Relaxed structures from a DFT study of O on C's site at the Si core of the 30° Shockley partial in SiC (F-43m)

They can include metastable forms and reference structures, such as a clean host or a free molecule. Learned potentials proposed many of the starting structures, and made any amorphous part.

Carriers that the clean core traps (288 C and 288 Si atoms, charge +2), relaxed in r2SCAN:
576
Lattice="16.4965 -15.1155 0.7512 15.6266 15.1155 -0.6638 0 0 12.3218" pbc="T T T"
C 9.606 7.227 -0.272
Si 20.336 5.354 -0.161
C 20.321 7.227 -0.17
Si 11.403 7.848 -0.191
Si 22.091 7.861 -0.226
C 11.42 9.749 -0.175
Si 13.271 2.825 -0.087
Si 18.612 2.835 -0.068
C 13.222 4.711 -0.14
C 18.573 4.715 -0.117
Si 15.001 5.338 -0.119
C 14.985 7.225 -0.134
Si 16.764 7.851 -0.129
C 16.769 9.737 -0.108
Si 13.218 10.367 -0.115
Si 18.547 10.363 -0.126
C 18.567 12.247 -0.076
Si 11.668 0.3 0.044
Si 16.94 0.313 0.046
C 16.856 2.198 -0.045
C 13.262 12.263 -0.048
Si 15.067 12.896 -0.027
C 9.975 -0.364 0.116
C 15.182 -0.319 0.059
C 13.504 -2.834 0.168
Si 9.989 -2.252 0.229
Si 20.642 -2.198 0.195
C 22.52 -5.335 0.323
C 24.324 -2.762 0.343
Si 8.253 -4.814 0.364
Si 24.313 -4.698 0.391
C 8.273 -2.995 0.359
C 6.464 -5.394 0.452
Si 4.705 -2.235 0.544
Si 26.157 -2.211 0.616
C 4.733 -0.339 0.655
Si 3.047 0.318 0.738
C 31.676 -0.322 0.836
C 26.325 -0.303 0.862
Si 29.93 0.322 0.879
C 3.235 2.209 0.909
Si 5.059 2.818 0.972
Si 26.557 2.912 1.113
C 5.097 4.711 1.058
Si 24.767 0.517 1.192
C 26.549 4.768 1.159
Si 6.903 5.313 1.191
Si 8.706 7.862 1.243
C 7.367 -0.503 1.257
C 8.785 2.143 1.318
C 24.782 2.31 1.26
C 10.524 4.7 1.33
Si 22.994 5.388 1.292
C 22.987 7.249 1.298
Si 10.565 2.807 1.386
Si 21.258 2.861 1.415
C 15.903 4.711 1.43
C 21.236 4.732 1.373
Si 12.312 5.332 1.383
Si 17.673 5.342 1.421
C 12.302 7.226 1.363
C 17.656 7.224 1.408
Si 14.091 7.85 1.403
Si 19.429 7.853 1.38
C 14.103 9.742 1.425
C 19.429 9.731 1.397
Si 15.891 10.368 1.442
C 14.181 2.195 1.478
C 19.518 2.206 1.479
Si 15.948 2.827 1.481
C 15.93 12.259 1.501
Si 17.72 12.894 1.491
C 12.527 -0.325 1.622
C 17.86 -0.317 1.6
C 23.209 -0.283 1.608
Si 9 0.267 1.571
Si 14.28 0.31 1.589
Si 19.608 0.325 1.579
C 14.401 -12.9 1.682
Si 16.192 -12.269 1.664
C 16.232 -10.38 1.726
Si 18.021 -9.754 1.74
Si 16.223 -4.718 1.741
C 16.179 -2.832 1.693
Si 12.61 -2.209 1.708
Si 17.947 -2.204 1.694
Si 12.701 -9.727 1.771
C 12.693 -7.854 1.793
C 18.034 -7.862 1.765
Si 14.469 -7.227 1.763
Si 19.822 -7.24 1.802
C 14.449 -5.345 1.753
C 19.816 -5.343 1.786
Si 10.889 -4.732 1.814
Si 21.602 -4.718 1.836
C 10.856 -2.853 1.78
C 21.578 -2.814 1.778
Si 7.359 -2.304 1.839
Si 23.363 -2.188 1.821
C 23.414 -7.889 1.922
Si 9.137 -7.244 1.894
C 9.125 -5.38 1.907
C 25.216 -5.335 1.967
Si 5.575 -4.763 2.007
C 5.589 -2.893 2.034
Si 27.021 -4.737 2.104
Si 5.797 0.272 2.111
C 27.053 -2.828 2.169
Si 28.876 -2.22 2.247
C 2.185 -0.327 2.271
Si 0.442 0.316 2.317
C 28.991 -0.317 2.393
Si 27.277 0.364 2.462
C 5.988 2.152 2.503
C 27.379 2.239 2.632
Si 25.667 5.389 2.725
Si 7.816 2.741 2.781
Si 23.872 2.923 2.826
C 7.812 4.661 2.768
C 23.89 4.769 2.814
Si 9.606 5.315 2.843
C 9.606 7.226 2.81
C 13.219 4.707 2.941
Si 20.336 5.357 2.919
C 14.985 7.224 2.947
C 20.323 7.231 2.909
Si 11.401 7.851 2.889
Si 22.092 7.87 2.851
C 11.415 9.754 2.905
C 11.483 2.183 2.969
C 16.857 2.198 3.033
C 22.157 2.233 2.959
Si 13.264 2.819 2.995
Si 18.611 2.836 3.011
C 18.573 4.716 2.961
Si 15 5.336 2.962
Si 16.766 7.852 2.952
C 16.775 9.741 2.972
Si 13.215 10.369 2.965
Si 18.557 10.368 2.954
C 13.252 12.266 3.03
C 18.598 12.258 3.002
C 15.196 -0.32 3.134
C 20.522 -0.31 3.147
Si 11.585 0.301 3.136
Si 16.945 0.313 3.121
Si 22.237 0.369 3.09
Si 15.056 12.896 3.052
C 17.058 -12.904 3.194
Si 13.544 -12.253 3.241
Si 18.858 -12.276 3.208
C 13.514 -2.84 3.247
Si 15.273 -2.205 3.221
C 9.791 -0.344 3.216
C 13.568 -10.371 3.297
C 18.904 -10.385 3.281
Si 20.702 -9.767 3.338
Si 15.353 -9.744 3.276
C 15.356 -7.859 3.299
Si 11.805 -7.232 3.346
Si 17.138 -7.233 3.302
C 11.787 -5.358 3.339
C 17.124 -5.345 3.29
Si 13.554 -4.721 3.294
Si 18.904 -4.721 3.309
C 18.864 -2.83 3.258
Si 9.944 -2.219 3.313
Si 20.636 -2.202 3.28
C 10.032 -7.87 3.406
C 20.72 -7.868 3.357
Si 22.514 -7.25 3.435
C 22.518 -5.337 3.405
C 24.317 -2.769 3.43
C 6.456 -5.376 3.532
Si 8.218 -4.734 3.45
Si 24.311 -4.704 3.476
C 8.18 -2.819 3.45
Si 4.767 -2.243 3.62
Si 26.147 -2.211 3.702
C 4.945 -0.351 3.711
Si 3.146 0.302 3.801
C 26.296 -0.297 3.942
C 31.64 -0.322 3.914
Si 29.9 0.326 3.962
C 3.259 2.197 3.983
Si 5.074 2.807 4.045
C 5.103 4.706 4.13
Si 26.548 2.913 4.209
C 26.546 4.768 4.246
Si 6.906 5.312 4.268
Si 8.707 7.862 4.324
Si 24.751 0.519 4.365
C 8.751 2.125 4.417
C 24.772 2.313 4.354
C 10.517 4.691 4.413
Si 22.989 5.39 4.373
C 12.3 7.223 4.442
C 22.985 7.25 4.37
Si 10.552 2.793 4.474
Si 21.25 2.859 4.504
C 15.903 4.71 4.51
C 21.233 4.732 4.451
Si 12.309 5.328 4.463
Si 17.673 5.341 4.501
C 17.656 7.223 4.488
Si 14.09 7.849 4.482
Si 19.428 7.852 4.461
C 14.103 9.742 4.503
C 19.427 9.728 4.48
Si 15.892 10.368 4.52
Si 14.284 0.309 4.65
C 14.183 2.194 4.555
C 19.51 2.205 4.558
Si 15.95 2.826 4.559
C 15.931 12.26 4.573
Si 17.722 12.895 4.561
Si 16.185 -12.267 4.745
C 12.534 -0.328 4.67
C 17.844 -0.319 4.678
C 23.182 -0.288 4.684
Si 19.588 0.322 4.662
C 14.39 -12.899 4.763
C 16.228 -10.379 4.807
Si 18.018 -9.752 4.821
C 18.031 -7.862 4.846
Si 14.468 -7.228 4.846
C 14.447 -5.346 4.836
Si 16.22 -4.719 4.823
C 10.857 -2.858 4.835
C 16.175 -2.834 4.775
Si 12.61 -2.212 4.775
Si 17.94 -2.205 4.775
Si 8.929 0.26 4.823
Si 12.698 -9.728 4.856
C 12.691 -7.854 4.876
Si 19.82 -7.24 4.884
C 19.813 -5.345 4.867
Si 10.889 -4.736 4.881
Si 21.599 -4.719 4.919
C 21.571 -2.816 4.86
Si 23.354 -2.186 4.909
C 23.415 -7.89 5.001
Si 9.136 -7.247 4.954
C 9.126 -5.385 4.952
C 25.215 -5.335 5.049
Si 5.572 -4.768 5.098
C 5.576 -2.902 5.146
Si 7.337 -2.297 5.1
Si 27.018 -4.73 5.187
C 27.046 -2.818 5.255
Si 28.87 -2.216 5.33
C 2.195 -0.324 5.313
Si 0.446 0.317 5.369
Si 5.721 0.289 5.364
C 28.975 -0.314 5.48
Si 27.251 0.365 5.589
C 5.956 2.176 5.601
C 7.34 -0.491 5.68
C 27.372 2.24 5.721
C 7.807 4.67 5.849
Si 25.657 5.397 5.811
Si 7.798 2.756 5.872
Si 23.864 2.931 5.924
C 23.879 4.783 5.891
Si 9.604 5.317 5.924
C 9.607 7.227 5.89
Si 22.09 7.861 5.931
C 11.5 2.184 6.048
C 22.147 2.227 6.036
C 13.222 4.71 6.02
C 18.572 4.714 6.043
Si 15.001 5.337 6.042
Si 20.335 5.353 6.001
C 14.985 7.225 6.027
C 20.321 7.226 5.99
Si 11.402 7.851 5.968
Si 16.765 7.851 6.032
C 11.418 9.754 5.982
Si 13.218 10.37 6.044
Si 18.547 10.362 6.034
C 16.854 2.196 6.115
Si 13.271 2.824 6.074
Si 18.61 2.834 6.094
C 16.769 9.737 6.052
C 18.567 12.247 6.083
C 13.26 12.266 6.105
Si 15.065 12.897 6.13
C 15.178 -0.32 6.217
C 20.489 -0.309 6.211
Si 11.668 0.299 6.205
Si 16.935 0.311 6.203
Si 22.213 0.35 6.172
C 17.06 -12.905 6.266
Si 13.536 -12.255 6.326
Si 18.862 -12.277 6.282
C 13.502 -2.836 6.328
C 18.856 -2.833 6.337
Si 15.266 -2.205 6.302
C 9.975 -0.364 6.277
C 13.566 -10.373 6.379
C 18.906 -10.386 6.356
Si 20.704 -9.772 6.415
Si 15.35 -9.745 6.358
C 15.355 -7.86 6.38
C 20.721 -7.872 6.436
Si 11.799 -7.226 6.428
Si 17.137 -7.235 6.383
C 11.777 -5.35 6.421
C 17.122 -5.347 6.371
Si 13.548 -4.719 6.375
Si 18.9 -4.723 6.39
Si 9.989 -2.252 6.389
Si 20.624 -2.198 6.358
C 10.023 -7.852 6.487
Si 22.514 -7.251 6.515
C 22.518 -5.338 6.486
Si 8.253 -4.814 6.524
C 8.274 -2.996 6.519
C 24.316 -2.768 6.509
C 6.464 -5.394 6.61
Si 24.311 -4.7 6.557
Si 4.706 -2.235 6.704
Si 26.143 -2.184 6.798
C 4.733 -0.339 6.814
Si 3.047 0.318 6.897
C 31.67 -0.321 6.986
Si 29.923 0.324 7.037
C 26.282 -0.279 7.072
C 3.236 2.209 7.069
Si 5.059 2.818 7.133
C 5.098 4.711 7.218
Si 26.523 2.91 7.295
C 26.544 4.771 7.325
C 7.368 -0.503 7.418
C 24.748 2.353 7.423
Si 6.904 5.313 7.352
Si 8.707 7.864 7.405
C 8.785 2.143 7.479
Si 10.565 2.807 7.547
C 10.525 4.7 7.491
C 21.234 4.732 7.534
Si 12.312 5.332 7.543
Si 22.989 5.398 7.454
C 12.302 7.226 7.522
C 22.984 7.257 7.455
Si 19.43 7.853 7.541
C 14.182 2.195 7.639
C 19.513 2.205 7.642
Si 15.949 2.826 7.642
Si 21.257 2.856 7.583
C 15.903 4.711 7.592
Si 17.674 5.342 7.583
C 17.657 7.224 7.569
Si 14.091 7.851 7.563
C 14.103 9.744 7.584
C 19.429 9.731 7.557
Si 15.891 10.369 7.601
Si 17.72 12.894 7.65
C 23.086 -0.311 7.692
Si 9.001 0.267 7.732
Si 19.589 0.322 7.739
Si 24.718 0.535 7.748
C 15.93 12.26 7.658
C 14.397 -12.9 7.84
Si 16.189 -12.269 7.823
C 12.528 -0.325 7.784
C 17.845 -0.32 7.761
Si 14.281 0.31 7.75
C 16.23 -10.381 7.886
Si 18.02 -9.755 7.901
Si 12.694 -9.729 7.936
C 18.031 -7.865 7.926
Si 14.467 -7.228 7.925
C 14.447 -5.346 7.914
C 19.81 -5.349 7.947
Si 16.22 -4.72 7.902
C 10.856 -2.852 7.941
C 16.174 -2.834 7.855
C 21.556 -2.826 7.937
Si 12.611 -2.209 7.869
Si 17.939 -2.206 7.855
C 12.691 -7.854 7.955
Si 19.819 -7.243 7.963
Si 10.889 -4.732 7.976
Si 21.595 -4.721 7.997
Si 7.359 -2.304 7.999
Si 23.329 -2.171 7.966
C 23.415 -7.889 8.083
Si 9.136 -7.242 8.055
C 9.125 -5.378 8.068
C 25.219 -5.334 8.129
Si 5.575 -4.763 8.167
C 5.589 -2.894 8.194
Si 27.024 -4.732 8.264
C 27.061 -2.829 8.33
Si 5.796 0.272 8.271
Si 28.884 -2.218 8.407
C 2.185 -0.327 8.428
Si 0.442 0.317 8.473
C 29.024 -0.319 8.552
Si 27.304 0.336 8.638
C 5.988 2.152 8.664
C 27.378 2.23 8.794
Si 7.816 2.741 8.942
C 7.812 4.661 8.928
Si 25.663 5.397 8.89
Si 23.885 2.961 8.993
C 23.878 4.804 8.979
Si 9.606 5.315 9.004
C 9.607 7.226 8.97
Si 11.402 7.85 9.049
Si 22.093 7.872 9.013
C 11.483 2.183 9.13
C 22.165 2.229 9.119
C 13.219 4.707 9.101
C 18.574 4.716 9.124
Si 15 5.336 9.123
Si 20.337 5.357 9.081
C 14.985 7.225 9.107
C 20.323 7.232 9.071
Si 16.767 7.853 9.112
C 16.775 9.742 9.132
C 11.419 9.75 9.064
Si 13.217 10.368 9.126
Si 18.557 10.368 9.115
Si 22.219 0.341 9.235
C 16.858 2.198 9.197
Si 13.265 2.819 9.156
Si 18.614 2.835 9.174
C 13.258 12.264 9.19
C 18.597 12.259 9.163
Si 15.06 12.896 9.213
C 15.197 -0.32 9.299
C 20.493 -0.311 9.306
Si 11.586 0.302 9.297
Si 16.946 0.313 9.286
C 17.058 -12.904 9.352
Si 13.536 -12.257 9.402
Si 18.858 -12.276 9.368
C 18.905 -10.384 9.441
Si 15.351 -9.745 9.437
C 13.514 -2.839 9.409
C 18.857 -2.833 9.419
Si 15.273 -2.205 9.383
Si 20.627 -2.2 9.439
C 9.792 -0.344 9.377
C 13.568 -10.373 9.457
Si 20.703 -9.766 9.499
C 15.356 -7.859 9.46
C 20.721 -7.867 9.517
Si 11.805 -7.229 9.508
Si 17.138 -7.234 9.462
C 11.787 -5.355 9.501
C 17.122 -5.346 9.451
Si 13.554 -4.72 9.455
Si 18.901 -4.722 9.47
Si 9.945 -2.219 9.474
C 10.033 -7.862 9.568
Si 22.516 -7.246 9.595
C 22.522 -5.332 9.564
Si 8.218 -4.732 9.612
Si 24.316 -4.689 9.632
C 8.18 -2.818 9.611
C 24.331 -2.749 9.58
C 6.456 -5.374 9.693
Si 4.767 -2.244 9.781
Si 26.179 -2.194 9.872
C 4.944 -0.351 9.871
Si 3.145 0.302 9.961
C 31.657 -0.323 10.075
Si 29.921 0.322 10.123
Si 24.784 0.533 10.132
C 3.259 2.197 10.143
C 26.424 -0.316 10.171
Si 5.073 2.807 10.206
C 5.103 4.707 10.291
Si 26.547 2.916 10.37
C 26.554 4.776 10.405
Si 6.906 5.313 10.428
C 24.788 2.347 10.506
Si 22.991 5.399 10.536
C 22.985 7.258 10.538
Si 8.707 7.864 10.483
C 8.751 2.125 10.578
Si 10.551 2.793 10.635
C 10.517 4.691 10.574
C 21.236 4.734 10.615
Si 12.309 5.327 10.624
C 12.3 7.223 10.603
C 17.656 7.223 10.649
Si 14.09 7.849 10.644
Si 19.429 7.852 10.622
C 19.427 9.729 10.642
C 14.184 2.195 10.717
C 19.518 2.206 10.723
Si 15.95 2.827 10.721
Si 21.261 2.859 10.656
C 15.903 4.711 10.672
Si 17.674 5.342 10.662
C 14.103 9.742 10.665
Si 15.892 10.368 10.681
C 15.931 12.26 10.736
Si 17.722 12.895 10.723
C 12.535 -0.328 10.832
C 17.852 -0.318 10.85
C 23.217 -0.269 10.807
Si 14.285 0.31 10.813
Si 19.598 0.324 10.825
C 14.397 -12.9 10.92
Si 16.187 -12.267 10.904
C 16.177 -2.832 10.938
Si 12.611 -2.211 10.936
Si 17.944 -2.204 10.938
C 16.23 -10.379 10.967
Si 18.019 -9.751 10.981
Si 12.701 -9.725 11.015
C 12.694 -7.851 11.037
C 18.033 -7.86 11.006
Si 14.47 -7.226 11.006
Si 19.822 -7.238 11.044
C 14.449 -5.344 10.997
C 19.817 -5.342 11.027
Si 10.89 -4.734 11.042
Si 16.222 -4.718 10.984
C 10.857 -2.857 10.997
C 21.579 -2.81 11.015
Si 23.364 -2.156 11.047
Si 8.929 0.26 10.984
Si 9.137 -7.243 11.116
C 9.126 -5.381 11.114
Si 21.604 -4.712 11.076
C 23.415 -7.889 11.161
C 25.218 -5.332 11.207
Si 5.572 -4.768 11.26
Si 27.025 -4.739 11.347
C 5.576 -2.902 11.308
Si 7.336 -2.297 11.261
C 27.064 -2.84 11.418
Si 28.886 -2.217 11.493
C 2.198 -0.324 11.477
Si 0.45 0.316 11.534
Si 5.72 0.289 11.525
C 29.024 -0.319 11.652
Si 27.303 0.345 11.699
C 7.34 -0.491 11.841
C 5.955 2.176 11.762
C 27.391 2.231 11.873
Si 7.797 2.756 12.033
Si 23.893 2.929 12.043
C 7.807 4.67 12.01
Si 25.664 5.401 11.965
C 23.888 4.781 12.058
Si 9.604 5.317 12.085
C 11.5 2.185 12.209
C 22.169 2.239 12.198
Si 22.261 0.372 12.291
C 17.061 -12.904 12.428
Si 18.862 -12.276 12.443
C 20.536 -0.306 12.386
Si 13.545 -12.256 12.482
C 13.572 -10.372 12.538
C 18.907 -10.385 12.516
Si 15.354 -9.744 12.518
C 15.358 -7.858 12.541
Si 17.14 -7.232 12.543
C 17.126 -5.344 12.532
Si 13.55 -4.717 12.536
Si 18.906 -4.719 12.55
C 18.868 -2.827 12.499
Si 15.268 -2.203 12.464
Si 20.705 -9.77 12.576
C 20.722 -7.87 12.597
C 10.026 -7.85 12.648
Si 11.802 -7.224 12.588
C 11.779 -5.349 12.582
Si 22.515 -7.25 12.674
